Relaxed crystal structures

YBeAl (P63/mmc), relaxed in r2SCAN:
{"group": "P6_3/mmc", "cell": {"a": 4.268, "c": 7.267}, "sites": [["Y", "2a", 0, 0, 0], ["Be", "2c", "1/3", "2/3", 0.25], ["Al", "2d", "1/3", "2/3", 0.75]]}

YBeC (P63/mmc), relaxed in r2SCAN:
{"group": "P6_3/mmc", "cell": {"a": 3.336, "c": 7.616}, "sites": [["Y", "2a", 0, 0, 0], ["Be", "2c", "1/3", "2/3", 0.25], ["C", "2d", "1/3", "2/3", 0.75]]}

YBeC (P4/nmm), relaxed in r2SCAN:
{"group": "P4/nmm", "origin": 2, "cell": {"a": 3.194, "c": 7.92}, "sites": [["Y", "2c", 0.25, 0.25, 0.7158], ["Be", "2a", 0.75, 0.25, 0], ["C", "2c", 0.25, 0.25, 0.1338]]}

YBeC (P-6m2), relaxed in r2SCAN:
{"group": "P-6m2", "cell": {"a": 3.361, "c": 3.791}, "sites": [["Y", "1a", 0, 0, 0], ["Be", "1d", "1/3", "2/3", 0.5], ["C", "1f", "2/3", "1/3", 0.5]]}

LiYSi (P63/mmc), relaxed in r2SCAN:
{"group": "P6_3/mmc", "cell": {"a": 4.368, "c": 7.179}, "sites": [["Y", "2a", 0, 0, 0], ["Li", "2c", "1/3", "2/3", 0.25], ["Si", "2d", "1/3", "2/3", 0.75]]}
